Relaxed structures from a DFT study of these cases:
- tetraisopropoxohafnium adsorbed on a full inhibitor layer of (dimethylamino)trimethylsilane (bound by SiMe3(NMe2) + H* → SiC3H9* + C2H7N; 2.8 per nm²) on amorphous SiO2 with 4.1 OH per nm²
- the reaction O-H* + Hf(OiPr)4 → O-Hf(OiPr)3* + iPrOH (Hf(OiPr)4 = tetraisopropoxohafnium) at a full inhibitor layer of (dimethylamino)trimethylsilane (bound by SiMe3(NMe2) + H* → SiC3H9* + C2H7N; 2.8 per nm²) on amorphous SiO2 with 4.1 OH per nm²
- the reaction O-[C3H9Si]* + Hf(OiPr)4 → O-Hf(OiPr)3* + [C3H9Si]OiPr (Hf(OiPr)4 = tetraisopropoxohafnium) at a full inhibitor layer of (dimethylamino)trimethylsilane (bound by SiMe3(NMe2) + H* → SiC3H9* + C2H7N; 2.8 per nm²) on amorphous SiO2 with 4.1 OH per nm²
- tetraisopropoxohafnium adsorbed on a full inhibitor layer of (dimethylamino)trimethylsilane (bound by SiMe3(NMe2) + H* → SiC3H9* + C2H7N; 2.8 per nm²), less one molecule per cell, on amorphous SiO2 with 4.1 OH per nm²
- the reaction O-H* + Hf(OiPr)4 → O-Hf(OiPr)3* + iPrOH (Hf(OiPr)4 = tetraisopropoxohafnium) at a full inhibitor layer of (dimethylamino)trimethylsilane (bound by SiMe3(NMe2) + H* → SiC3H9* + C2H7N; 2.8 per nm²), less one molecule per cell, on amorphous SiO2 with 4.1 OH per nm²
- the reaction O-[C3H9Si]* + Hf(OiPr)4 → O-Hf(OiPr)3* + [C3H9Si]OiPr (Hf(OiPr)4 = tetraisopropoxohafnium) at a full inhibitor layer of (dimethylamino)trimethylsilane (bound by SiMe3(NMe2) + H* → SiC3H9* + C2H7N; 2.8 per nm²), less one molecule per cell, on amorphous SiO2 with 4.1 OH per nm²

They can include metastable forms and reference structures, such as a clean host or a free molecule. Learned potentials proposed many of the starting structures, and made any amorphous part.

A slab (C21H64HfO63Si33), relaxed in r2SCAN+rVV10 with the first 34 atoms held:
182
Lattice="12.0481 0 0 -0.1842 12.0409 0 0 0 32.5" pbc="T T F"
H 6.495 8.504 6
H 1.397 2.37 6.221
H 5.891 4.253 6.189
H 11.44 11.547 6.236
O 0.269 11.591 6.618
O 0.771 2.226 6.933
O 8.161 3.645 7.092
H 10.633 4.226 7.212
Si 6.606 3.958 7.436
Si 6.571 8.685 7.449
Si 0.771 0.764 7.654
O 7.192 10.182 7.744
H 2.94 4.14 7.884
Si 9.444 3.98 8.027
O 5.941 2.668 8.148
O 7.549 7.546 8.092
O 5.076 8.57 8.086
O 2.237 0.405 8.21
O 6.488 5.182 8.481
O 9.145 0.083 8.704
O 11.695 0.874 8.784
O 9.067 5.368 8.81
O 3.884 10.753 8.875
O 9.703 2.679 8.951
Si 7.654 6.183 8.968
Si 7.948 10.878 9.001
Si 3.326 0.06 9.347
Si 10.2 1.178 9.301
Si 4.285 9.267 9.312
O 8.806 9.659 9.647
O 2.968 8.441 9.835
O 6.863 11.426 10.101
O 5.329 9.28 10.562
O 2.308 11.819 10.685
Si 3.025 4.302 9.326
O 3.052 5.898 9.449
Si 5.357 2.508 9.646
O 4.468 1.16 9.659
O 4.38 3.733 10
O 1.797 3.622 10.138
O 7.359 6.425 10.556
Si 2.854 7.019 10.563
O 6.594 2.61 10.681
O 10.355 1.108 10.912
O 1.393 6.771 11.233
Si 9.177 9.475 11.229
O 10.645 10.055 11.523
O 11.753 3.282 11.57
O 4.12 7.036 11.59
Si 1.323 3.337 11.661
Si 7.107 11.5 11.703
O 9.065 3.197 11.755
O 9.007 7.964 11.762
Si 10.471 2.375 11.926
Si 7.615 2.462 11.915
Si 4.969 8.402 11.915
Si 7.669 7.068 12.019
Si 1.985 0.308 12.117
O 7.945 0.885 12.061
O 8.148 10.356 12.096
O 1.981 1.941 12.189
O 0.283 11.891 12.358
O 6.397 7.97 12.517
O 1.739 4.6 12.624
Si 1.178 6.137 12.716
O 5.834 11.314 12.68
Si 11.333 10.719 12.826
O 3.986 9.267 12.858
O 7.912 6.029 13.226
O 2.724 11.623 13.237
O 6.977 2.928 13.31
O 11.735 6.076 13.353
O 0.157 9.497 13.442
O 10.684 1.945 13.471
O 1.906 7.271 13.643
H 4.472 3.544 13.665
O 10.248 11.42 13.835
Si 3.365 10.3 13.932
H 3.946 1.936 14.178
H 9.565 3.933 14.24
Si 1.114 8.538 14.334
Si 5.914 11.42 14.318
Si 10.107 0.845 14.529
C 4.006 2.979 14.477
H 2.99 3.362 14.584
O 6.092 0.917 14.736
Si 7.167 2.139 14.73
O 8.596 1.362 14.833
Si 8.448 5.8 14.759
H 1.5 0.77 14.893
O 8.924 4.239 14.891
Si 11.35 6.461 14.909
O 9.774 6.741 14.928
O 2.288 9.515 14.864
O 7.195 10.662 14.908
O 4.546 10.783 14.909
O 0.105 7.816 15.373
H 9.808 9.74 15.57
H 1.285 2.33 15.662
H 5.151 5.765 15.827
C 1.478 1.274 15.861
O 6.583 3.097 15.885
O 11.809 5.275 15.893
O 10.809 0.84 15.969
O 7.45 6.163 15.959
Si 4.927 3.293 16.064
H 3.501 5.271 16.082
H -0.101 10.131 16.203
H 2.471 1.169 16.292
H 9.034 8.369 16.348
C 4.527 5.082 16.412
C 9.221 9.438 16.437
H 6.075 8.475 16.534
Si 7.628 10.363 16.486
Si 0.121 0.501 16.855
C 0.257 10.719 17.044
H 3.688 8.311 17.133
H 1.334 10.556 17.131
C 6.263 9.331 17.194
H 7.007 0.508 17.344
H 8.768 0.499 17.279
H 4.556 1.176 17.307
H 9.82 9.596 17.331
H 5.327 9.888 17.261
H 10.212 3.141 17.359
C 4.438 2.241 17.519
Si 11.717 5.112 17.55
H 4.525 5.34 17.474
C 7.709 11.927 17.493
H 1.459 3.395 17.577
H 9.317 4.615 17.641
H 3.414 2.423 17.847
H 2.707 6.982 17.762
C 10.224 4.077 17.92
Hf 6.808 6.195 17.899
H 11.83 10.316 17.941
H 2.104 4.988 17.96
H 0.294 7.465 18.047
C 3.189 7.926 18.021
C 1.256 4.319 18.116
H 10.584 7.246 18.09
H 6.516 8.983 18.195
H 5.103 2.504 18.343
C 11.542 6.786 18.345
H 2.408 8.634 18.306
C 11.924 1.134 18.587
H 7.734 11.665 18.555
H 11.834 2.21 18.682
O 6.912 4.439 18.676
O 5.273 6.955 18.793
O 8.16 7.109 18.933
H 11.018 0.68 19.003
H 8.311 2.26 18.953
H 10.151 3.846 18.986
H 0.717 0.804 19.206
H 1.217 4.083 19.183
C 4.167 7.739 19.173
H 8.657 9.72 19.223
H 11.571 6.678 19.433
H 6.692 1.819 19.499
H 4.547 8.73 19.463
C 7.584 2.393 19.752
H 10.064 8.818 19.804
C 7.259 3.864 19.926
C 9.028 9.083 20.023
H 3.143 6.102 20.125
C 8.18 7.83 20.161
H 8.164 4.372 20.283
C 3.494 7.104 20.38
H 7.145 8.125 20.396
H 5.227 3.579 20.58
H 8 1.986 20.677
H 2.637 7.7 20.701
C 6.132 4.088 20.922
H 5.903 5.151 21.018
H 9.687 6.558 21.021
H 9.003 9.655 20.953
H 4.193 7.022 21.214
C 8.699 6.944 21.282
H 8.031 6.103 21.46
H 6.4 3.695 21.905
H 8.783 7.516 22.208

A slab (C12H44O60Si33), relaxed in r2SCAN+rVV10 with the first 34 atoms held:
149
Lattice="12.0481 0 0 -0.1842 12.0409 0 0 0 27.5" pbc="T T F"
H 6.495 8.504 6
H 1.397 2.37 6.221
H 5.891 4.253 6.189
H 11.44 11.547 6.235
O 0.269 11.591 6.618
O 0.771 2.226 6.933
O 8.161 3.645 7.092
H 10.633 4.226 7.212
Si 6.606 3.958 7.436
Si 6.571 8.685 7.449
Si 0.771 0.764 7.654
O 7.192 10.182 7.743
H 2.94 4.14 7.884
Si 9.444 3.98 8.027
O 5.941 2.668 8.148
O 7.549 7.546 8.092
O 5.076 8.57 8.086
O 2.237 0.405 8.21
O 6.488 5.182 8.481
O 9.145 0.083 8.704
O 11.695 0.874 8.784
O 9.067 5.368 8.81
O 3.884 10.753 8.875
O 9.703 2.679 8.951
Si 7.654 6.183 8.968
Si 7.948 10.878 9
Si 3.326 0.06 9.347
Si 10.2 1.178 9.301
Si 4.285 9.267 9.312
O 8.806 9.659 9.647
O 2.968 8.441 9.835
O 6.863 11.426 10.101
O 5.329 9.28 10.562
O 2.308 11.819 10.685
Si 3.017 4.289 9.325
O 3.038 5.887 9.448
O 4.474 1.159 9.662
Si 5.364 2.512 9.662
O 4.38 3.737 9.994
O 1.801 3.577 10.131
O 7.313 6.425 10.523
Si 2.862 7.013 10.559
O 6.549 2.627 10.77
O 10.344 1.103 10.91
O 1.414 6.751 11.248
Si 9.199 9.499 11.215
O 10.655 10.085 11.518
O 11.776 3.24 11.603
O 4.14 7.03 11.575
O 9.059 3.184 11.749
Si 1.347 3.292 11.665
O 9.046 7.967 11.66
Si 7.096 11.488 11.723
Si 10.463 2.362 11.939
Si 7.719 7.075 11.932
Si 4.992 8.385 11.913
Si 7.616 2.464 11.978
Si 1.992 0.28 12.129
O 7.916 0.878 12.083
O 8.15 10.342 12.102
O 2.023 1.911 12.212
O 0.287 11.882 12.38
O 6.44 7.947 12.492
O 1.817 4.552 12.604
Si 1.223 6.069 12.714
Si 11.361 10.687 12.842
O 5.878 11.282 12.778
O 4.044 9.231 12.906
O 8.104 6.002 13.067
O 2.713 11.557 13.234
O 11.782 5.946 13.346
O 0.191 9.437 13.382
O 10.65 1.875 13.462
O 7.095 2.898 13.453
O 1.914 7.201 13.667
O 10.302 11.339 13.904
Si 3.344 10.246 13.956
Si 1.087 8.464 14.32
H 7.579 8.649 14.359
Si 5.874 11.386 14.424
Si 10.167 0.781 14.553
Si 8.381 6.497 14.604
O 8.302 8.105 14.688
O 6.061 0.903 14.835
Si 7.235 2.015 14.824
H 1.804 1.048 14.938
O 8.626 1.179 14.898
H 4.138 3.339 14.86
Si 11.458 6.257 14.925
O 2.268 9.434 14.86
H 4.833 4.956 15.041
O 4.471 10.789 14.963
O 9.875 6.153 15.098
O 7.061 10.545 15.111
O 0.011 7.747 15.301
C 4.391 4.119 15.584
O 7.341 5.777 15.598
H 1.313 2.569 15.677
H 7.381 4.809 15.661
O 10.94 0.907 15.948
C 1.613 1.54 15.894
O 0.099 5.208 15.933
H 3.452 4.46 16.029
H 0.042 10.323 16.031
O 6.979 3.007 16.077
H 9.655 9.283 16.269
H 2.561 1.564 16.431
H 6.544 7.766 16.655
Si 7.35 10.144 16.726
Si 0.279 0.629 16.811
Si 5.55 3.461 16.882
C 0.417 10.839 16.914
H 5.239 8.918 16.965
C 9.168 9.92 17.003
H 1.482 10.622 17.006
H 9.653 10.898 16.995
H 4.562 1.182 17.132
H 10.301 3.19 17.232
C 6.286 8.686 17.176
H 7.446 0.47 17.525
H 9.463 4.725 17.457
Si 11.866 5.108 17.578
C 4.78 2.028 17.782
C 10.303 4.118 17.807
H 6.378 5.646 17.772
H 10.725 7.303 17.838
H -0.097 10.402 17.772
C 6.808 11.559 17.805
H 5.726 11.674 17.794
H 1.672 3.463 17.855
H 9.328 9.493 17.998
H 0.408 7.462 18.127
H 3.841 2.38 18.22
C 6.03 4.7 18.181
H 2.18 5.116 18.208
C 1.366 4.395 18.329
C 11.593 6.813 18.285
H 6.367 8.494 18.25
C 0.014 1.194 18.564
H 5.414 1.684 18.6
H 11.857 2.253 18.682
H 6.818 4.286 18.817
H 5.164 4.896 18.82
H 7.102 11.345 18.837
H 10.116 3.869 18.855
H 11.225 0.637 18.995
H 0.903 0.953 19.155
H 1.244 4.209 19.398
H 11.413 6.741 19.361

A slab (C24H72HfO64Si33), relaxed in r2SCAN+rVV10 with the first 34 atoms held:
194
Lattice="12.0481 0 0 -0.1842 12.0409 0 0 0 32.5" pbc="T T F"
H 6.495 8.504 6
H 1.397 2.37 6.221
H 5.891 4.253 6.189
H 11.44 11.547 6.236
O 0.269 11.591 6.618
O 0.771 2.226 6.933
O 8.161 3.645 7.092
H 10.633 4.226 7.212
Si 6.606 3.958 7.436
Si 6.571 8.685 7.449
Si 0.771 0.764 7.654
O 7.192 10.182 7.744
H 2.94 4.14 7.884
Si 9.444 3.98 8.027
O 5.941 2.668 8.148
O 7.549 7.546 8.092
O 5.076 8.57 8.086
O 2.237 0.405 8.21
O 6.488 5.182 8.481
O 9.145 0.083 8.704
O 11.695 0.874 8.784
O 9.067 5.368 8.81
O 3.884 10.753 8.875
O 9.703 2.679 8.951
Si 7.654 6.183 8.968
Si 7.948 10.878 9.001
Si 3.326 0.06 9.347
Si 10.2 1.178 9.301
Si 4.285 9.267 9.312
O 8.806 9.659 9.647
O 2.968 8.441 9.835
O 6.863 11.426 10.101
O 5.329 9.28 10.562
O 2.308 11.819 10.685
Si 3.019 4.305 9.325
O 3.026 5.9 9.466
O 4.47 1.164 9.663
Si 5.36 2.517 9.661
O 4.382 3.748 9.987
O 1.803 3.601 10.132
O 7.335 6.436 10.532
Si 2.848 7.024 10.581
O 6.536 2.634 10.779
O 10.352 1.114 10.909
Si 9.235 9.486 11.194
O 1.402 6.771 11.283
O 10.712 10.066 11.399
O 11.762 3.297 11.56
O 4.131 7.041 11.593
O 9.046 3.192 11.721
Si 1.333 3.333 11.661
O 9.058 7.97 11.695
Si 7.123 11.464 11.725
Si 10.466 2.4 11.905
Si 4.981 8.402 11.92
Si 7.613 2.461 11.974
Si 7.723 7.081 11.955
Si 2.023 0.314 12.13
O 7.897 0.874 12.084
O 8.218 10.357 12.083
O 1.998 1.944 12.203
O 0.34 11.856 12.383
O 6.432 7.959 12.5
O 1.793 4.581 12.622
Si 11.37 10.672 12.745
Si 1.21 6.106 12.763
O 5.949 11.169 12.808
O 4.003 9.257 12.884
O 8.088 6.013 13.106
O 2.798 11.66 13.234
O 0.108 9.392 13.342
O 10.689 1.922 13.422
O 7.138 2.886 13.468
O 11.797 5.977 13.455
O 1.908 7.264 13.687
O 10.239 11.346 13.7
Si 3.353 10.304 13.939
Si 1.058 8.525 14.318
Si 10.231 0.75 14.44
H 7.263 8.39 14.438
Si 5.945 11.3 14.455
H 4.111 2.965 14.599
H 5.018 4.484 14.617
Si 8.336 6.411 14.681
O 6.139 0.833 14.781
Si 7.299 1.951 14.802
O 2.188 9.576 14.809
O 8.715 1.164 14.871
O 8.011 7.979 14.879
Si 11.462 6.321 15.037
O 4.513 10.742 14.963
O 9.87 6.241 15.143
C 4.431 3.797 15.232
H 3.741 7.523 15.187
O 7.106 10.5 15.212
H 1.019 3.042 15.262
O 0.047 7.823 15.374
H 9.908 9.756 15.373
H 3.536 4.33 15.56
O 7.391 5.537 15.643
O 11.154 0.693 15.736
H 2.005 1.628 15.681
H 7.485 4.575 15.73
H 5.068 6.551 15.825
H 5.187 8.314 15.84
C 4.504 7.473 15.961
C 1.328 2.389 16.08
O 6.995 2.872 16.1
O 0.106 5.37 16.122
C 9.658 9.776 16.43
Si 5.429 3.209 16.69
Si 7.88 10.253 16.691
H 4.566 0.858 16.826
H 1.894 2.997 16.789
H 10.32 3.47 16.772
H 9.829 8.768 16.811
Si 11.913 1.59 16.9
H 10.35 10.458 16.928
H 8.473 0.623 17.25
H 2.379 9.061 17.161
C 3.866 7.505 17.34
H 7.036 7.964 17.29
O 2.844 6.52 17.399
C 4.679 1.707 17.5
H 3.986 9.665 17.546
C 10.664 2.795 17.559
H 6.158 5.372 17.695
C 3.281 8.853 17.736
C 7.044 8.957 17.74
H 0.823 11.611 17.726
C 7.755 11.824 17.691
H 6.901 0.081 17.849
Hf 1.065 5.955 17.794
H 3.683 1.977 17.864
H 9.794 2.274 17.969
C 5.606 4.491 18.018
H 6.028 9.229 18.027
H 8.616 5.142 18.138
H 4.627 7.225 18.08
C 0.431 0.374 18.195
H 11.09 3.413 18.35
H 4.602 4.807 18.318
H 5.265 1.396 18.368
H 9.08 6.778 18.605
O 0.214 7.42 18.677
H 7.632 8.9 18.663
H 8.193 11.629 18.676
H 11.453 11.96 18.723
H 10.223 5.451 18.791
H 3.023 8.855 18.797
H 1.075 0.85 18.939
H 6.101 4.066 18.893
C 9.169 5.724 18.876
O 1.253 4.463 18.99
H 10.263 9.138 18.97
H 0.687 9.34 19.144
C 0.169 8.488 19.605
H 2.247 2.85 19.726
C 10.78 8.882 19.893
C 1.694 3.722 20.107
H 7.61 3.124 20.222
H 11.919 2.579 20.299
H 6.196 6.026 20.283
H 3.453 4.954 20.351
H 10.258 8.061 20.387
Si 8.571 5.4 20.604
H 10.76 9.754 20.553
H 1.927 7.79 20.658
H 9.277 3.043 20.788
H 7.149 7.416 20.791
C 0.489 3.245 20.901
C 8.328 3.572 20.914
C 0.897 8.081 20.876
C 2.636 4.56 20.957
C 6.996 6.346 20.954
H 11.932 4.106 21.199
H 0.379 7.233 21.331
H 2.092 5.399 21.396
O 9.781 5.939 21.607
H 0.916 8.905 21.592
H 0.803 2.707 21.798
H 3.065 3.963 21.765
H 7.971 3.377 21.929
H 6.641 6.209 21.979
H 8.814 8.028 22.925
C 9.614 6.025 23.023
H 10.567 7.948 23.151
H 8.649 5.579 23.31
H 10.688 4.189 23.39
H 11.697 5.643 23.402
C 9.616 7.488 23.43
C 10.725 5.237 23.692
H 9.481 7.593 24.508
H 10.639 5.289 24.779

A slab (C18H56HfO63Si32), relaxed in r2SCAN+rVV10 with the first 34 atoms held:
170
Lattice="12.0481 0 0 -0.1842 12.0409 0 0 0 32.5" pbc="T T F"
H 6.495 8.504 6
H 1.397 2.37 6.221
H 5.891 4.253 6.189
H 11.44 11.547 6.236
O 0.269 11.591 6.618
O 0.771 2.226 6.933
O 8.161 3.645 7.092
H 10.633 4.226 7.212
Si 6.606 3.958 7.436
Si 6.571 8.685 7.449
Si 0.771 0.764 7.654
O 7.192 10.182 7.744
H 2.94 4.14 7.884
Si 9.444 3.98 8.027
O 5.941 2.668 8.148
O 7.549 7.546 8.092
O 5.076 8.57 8.086
O 2.237 0.405 8.21
O 6.488 5.182 8.481
O 9.145 0.083 8.704
O 11.695 0.874 8.784
O 9.067 5.368 8.81
O 3.884 10.753 8.875
O 9.703 2.679 8.951
Si 7.654 6.183 8.968
Si 7.948 10.878 9.001
Si 3.326 0.06 9.347
Si 10.2 1.178 9.301
Si 4.285 9.267 9.312
O 8.806 9.659 9.647
O 2.968 8.441 9.835
O 6.863 11.426 10.101
O 5.329 9.28 10.562
O 2.308 11.819 10.685
Si 3.022 4.3 9.323
O 3.053 5.896 9.452
O 4.473 1.159 9.662
Si 5.36 2.512 9.658
O 4.379 3.738 9.993
O 1.799 3.604 10.128
O 7.335 6.428 10.535
Si 2.866 7.018 10.566
O 6.542 2.627 10.767
O 10.35 1.113 10.91
O 1.411 6.765 11.244
Si 9.228 9.486 11.196
O 10.7 10.072 11.42
O 11.758 3.289 11.563
O 4.138 7.037 11.588
O 9.042 3.19 11.733
Si 1.33 3.326 11.655
O 9.06 7.966 11.682
Si 7.118 11.465 11.726
Si 10.461 2.395 11.911
Si 4.989 8.397 11.921
Si 7.607 2.459 11.97
Si 7.727 7.079 11.955
Si 2.013 0.304 12.131
O 7.902 0.872 12.081
O 8.201 10.346 12.086
O 1.991 1.935 12.197
O 0.331 11.846 12.398
O 6.439 7.955 12.502
O 1.787 4.58 12.611
Si 1.201 6.106 12.717
Si 11.349 10.673 12.772
O 5.941 11.192 12.814
O 4.011 9.245 12.892
O 8.107 6.025 13.113
O 2.785 11.641 13.234
O 10.682 1.918 13.43
O 7.092 2.886 13.448
O 11.761 6.003 13.352
O 0.069 9.391 13.387
O 1.889 7.253 13.661
O 10.217 11.354 13.724
Si 3.344 10.286 13.941
Si 1.036 8.498 14.323
Si 10.193 0.764 14.454
H 7.53 8.566 14.484
Si 5.927 11.317 14.46
H 4.104 3.226 14.642
H 5.038 4.728 14.71
Si 8.4 6.449 14.671
O 6.112 0.846 14.814
Si 7.258 1.982 14.802
O 8.261 8.048 14.835
O 2.176 9.549 14.802
O 8.675 1.193 14.861
H 0.947 2.901 14.965
Si 11.493 6.246 14.961
O 4.5 10.741 14.965
O 9.908 6.109 15.148
O 7.102 10.51 15.207
H 1.911 1.46 15.338
C 4.448 4.027 15.303
H 3.648 7.528 15.35
O 0.032 7.752 15.364
H 3.564 4.563 15.658
H 7.45 4.719 15.746
O 7.384 5.683 15.658
H 10.036 10.07 15.663
O 11.07 0.708 15.779
C 1.336 2.283 15.775
O 0.235 5.221 15.908
H 4.996 8.465 16.01
O 6.968 2.939 16.075
H 5.014 6.702 16.098
C 4.376 7.583 16.158
H 2.031 2.888 16.355
C 9.608 9.916 16.649
Si 5.445 3.344 16.721
Si 7.8 10.349 16.742
H 4.428 1.051 16.784
Si 12.019 1.578 16.818
H 10.483 3.528 16.905
H 9.743 8.86 16.89
H 2.254 9.231 17.147
H 8.372 0.716 17.298
H 6.97 8.049 17.272
H 10.179 10.517 17.361
C 4.585 1.876 17.481
O 2.643 6.65 17.5
C 3.66 7.633 17.5
H 0.874 11.525 17.497
H 6.708 0.241 17.649
C 10.863 2.801 17.627
Hf 1.065 5.611 17.686
C 6.946 9.032 17.744
C 7.561 11.948 17.672
H 3.601 2.221 17.815
H 6.27 5.46 17.765
H 9.306 6.347 17.837
H 3.786 9.775 17.823
C 3.042 8.977 17.853
C 0.674 0.355 18.035
H 10.005 2.262 18.039
H 5.915 9.283 17.993
C 5.747 4.562 18.091
H 4.375 7.36 18.289
H 5.114 1.504 18.361
H 11.334 3.341 18.451
H 4.777 4.858 18.5
H 1.508 0.79 18.59
O 1.649 4.048 18.691
O 11.806 6.535 18.709
H 7.5 8.962 18.686
H 7.827 11.776 18.72
H 11.98 0.003 18.756
H 6.323 4.097 18.897
C 9.435 6.311 18.92
H 2.611 8.937 18.856
H 10.581 8.125 19.014
H 9.528 5.263 19.219
C 10.671 7.082 19.347
H 8.538 6.725 19.385
H 3.004 3.096 19.876
C 2.14 3.766 19.991
H 3.344 5.567 20.076
H 0.736 2.148 20.3
C 2.598 5.045 20.677
C 1.067 3.058 20.801
H 1.743 5.713 20.825
C 10.88 7.058 20.85
H 0.203 3.716 20.926
H 11.783 7.607 21.122
H 10.983 6.026 21.196
H 10.03 7.51 21.364
H 3.033 4.829 21.655
H 1.444 2.792 21.791

A molecule (C6H16OSi), relaxed in r2SCAN+rVV10:
24
C6H16OSi
Si -0.724 0.11 -0.915
C -1.309 1.83 -0.474
H -2.29 2.035 -0.91
H -1.401 1.963 0.607
H -0.615 2.587 -0.844
C -1.964 -1.142 -0.292
H -2.072 -1.099 0.795
H -1.663 -2.158 -0.556
H -2.952 -0.965 -0.722
C -0.474 -0.057 -2.749
H -1.403 0.121 -3.295
H -0.121 -1.058 -3.004
H 0.269 0.66 -3.107
C 1.427 -1.522 1.619
C 0.986 -0.143 1.165
C 2.022 0.925 1.462
O 0.758 -0.175 -0.245
H 1.615 -1.537 2.694
H 2.344 -1.805 1.099
H 0.661 -2.263 1.39
H 0.052 0.118 1.686
H 2.23 0.98 2.533
H 1.674 1.902 1.125
H 2.951 0.692 0.938

A slab (C21H64HfO64Si32), relaxed in r2SCAN+rVV10 with the first 34 atoms held:
182
Lattice="12.0481 0 0 -0.1842 12.0409 0 0 0 30" pbc="T T F"
H 6.495 8.504 6
H 1.397 2.37 6.221
H 5.891 4.253 6.189
H 11.44 11.547 6.236
O 0.269 11.591 6.618
O 0.771 2.226 6.933
O 8.161 3.645 7.092
H 10.633 4.226 7.212
Si 6.606 3.958 7.436
Si 6.571 8.685 7.449
Si 0.771 0.764 7.654
O 7.192 10.182 7.744
H 2.94 4.14 7.884
Si 9.444 3.98 8.027
O 5.941 2.668 8.148
O 7.549 7.546 8.092
O 5.076 8.57 8.086
O 2.237 0.405 8.21
O 6.488 5.182 8.481
O 9.145 0.083 8.704
O 11.695 0.874 8.784
O 9.067 5.368 8.81
O 3.884 10.753 8.875
O 9.703 2.679 8.951
Si 7.654 6.183 8.968
Si 7.948 10.878 9.001
Si 3.326 0.06 9.346
Si 10.2 1.178 9.301
Si 4.285 9.267 9.312
O 8.806 9.659 9.647
O 2.968 8.441 9.835
O 6.863 11.426 10.101
O 5.329 9.28 10.562
O 2.308 11.819 10.685
Si 3.014 4.303 9.329
O 3.029 5.899 9.461
O 4.47 1.163 9.661
Si 5.356 2.516 9.655
O 4.378 3.745 9.989
O 1.803 3.611 10.153
O 7.294 6.448 10.52
Si 2.855 7.023 10.577
O 6.546 2.636 10.754
O 10.34 1.097 10.907
Si 9.216 9.474 11.209
O 1.411 6.784 11.278
O 11.742 3.28 11.55
O 10.702 10 11.487
O 4.136 7.041 11.588
O 9.049 3.187 11.732
Si 1.31 3.328 11.672
O 9.006 7.958 11.706
Si 7.119 11.473 11.717
Si 10.458 2.376 11.91
Si 7.667 7.078 11.949
Si 4.969 8.41 11.921
Si 7.608 2.465 11.957
Si 1.998 0.297 12.132
O 7.898 0.88 12.075
O 8.212 10.37 12.087
O 1.971 1.931 12.21
O 0.313 11.831 12.366
O 6.409 7.971 12.529
O 1.714 4.586 12.647
Si 1.183 6.133 12.754
Si 11.382 10.637 12.811
O 5.916 11.199 12.769
O 3.985 9.259 12.879
O 7.969 5.963 13.07
O 2.747 11.63 13.258
O 10.7 1.882 13.418
O 7.091 2.891 13.431
O 11.728 6.129 13.363
O 0.188 9.399 13.41
O 1.944 7.226 13.705
O 10.282 11.314 13.809
Si 3.356 10.293 13.959
Si 1.135 8.495 14.369
Si 5.938 11.326 14.412
Si 10.221 0.754 14.475
H 4.264 3.405 14.468
Si 8.326 6.192 14.646
H 5.161 4.917 14.658
O 9.699 7.057 14.72
O 6.099 0.856 14.762
O 8.686 1.171 14.831
Si 7.272 1.958 14.762
H 6.637 7.627 14.845
Si 11.227 6.564 14.875
O 2.269 9.519 14.89
O 4.533 10.739 14.953
H 0.641 3.239 15.083
O 7.147 10.559 15.13
H 1.911 2.007 15.199
C 4.562 4.172 15.188
O 8.68 4.834 15.443
O 7.1 6.966 15.372
O 0.125 7.785 15.42
H 3.65 4.668 15.534
H 7.995 4.2 15.746
O 11.079 0.793 15.816
C 1.214 2.621 15.777
O 11.36 5.349 15.929
O 6.997 2.91 16.044
H 10.535 4.847 16.016
H 10.009 10.302 16.217
H 9.344 8.674 16.315
H 1.801 3.303 16.396
Si 5.5 3.466 16.632
Si 7.604 10.384 16.741
H 4.37 1.242 16.767
Si 0.091 1.572 16.824
C 9.309 9.665 16.762
H 3.323 7.287 17.043
H 1.444 11.685 17.004
H 8.6 0.652 17.289
H 6.308 8.3 17.256
C 4.571 2.074 17.445
H 5.319 9.757 17.43
H 10.344 3.148 17.486
H 6.54 5.56 17.457
H 6.863 0.506 17.591
H 1.225 6.055 17.579
H 1.278 8.634 17.61
C 6.318 9.339 17.586
C 7.633 12.02 17.639
C 1.044 0.242 17.71
H 3.608 2.456 17.797
H 9.666 9.591 17.792
C 5.931 4.758 17.877
C 11.124 2.59 18.01
C 2.927 7.307 18.071
H 2.775 9.464 18.075
H 2.641 5.164 18.167
H 0.187 11.605 18.241
H 5.101 1.69 18.32
H 5.018 5.227 18.254
C 2.055 6.079 18.288
H 8.347 7.462 18.347
C 2.144 8.595 18.272
H 1.741 0.662 18.44
H 11.739 3.314 18.55
H 10.625 1.953 18.745
H 6.463 4.33 18.728
H 6.513 9.352 18.663
H 7.83 11.809 18.695
H 8.619 5.07 18.926
O 4.022 7.278 18.953
H 10.15 5.937 19.101
H 1.65 6.088 19.303
H 1.793 8.65 19.307
C 8.403 7.169 19.407
C 9.136 5.84 19.499
H 4.685 11.184 19.524
H 10.147 8.388 19.82
O 7.088 7.04 19.89
H 8.599 9.21 20.1
C 9.126 8.257 20.185
H 4.246 3.811 20.343
Hf 5.268 7.404 20.41
H 3.198 10.766 20.389
H 9.2 5.515 20.54
C 4.18 11.23 20.493
H 6.915 11.1 20.746
H 4.226 0.24 20.761
H 9.168 7.987 21.243
O 5.139 9.149 21.204
C 3.827 3.895 21.35
H 6.582 4.151 21.301
H 2.832 4.336 21.273
C 5.008 10.507 21.545
O 4.766 6.07 21.708
C 6.386 11.129 21.702
H 3.732 2.891 21.769
H 6.492 0.13 22.019
C 4.73 4.76 22.217
C 6.141 4.199 22.301
H 6.974 10.581 22.439
H 4.483 10.56 22.509
H 6.139 3.195 22.731
H 6.769 4.841 22.919
H 4.305 4.809 23.23
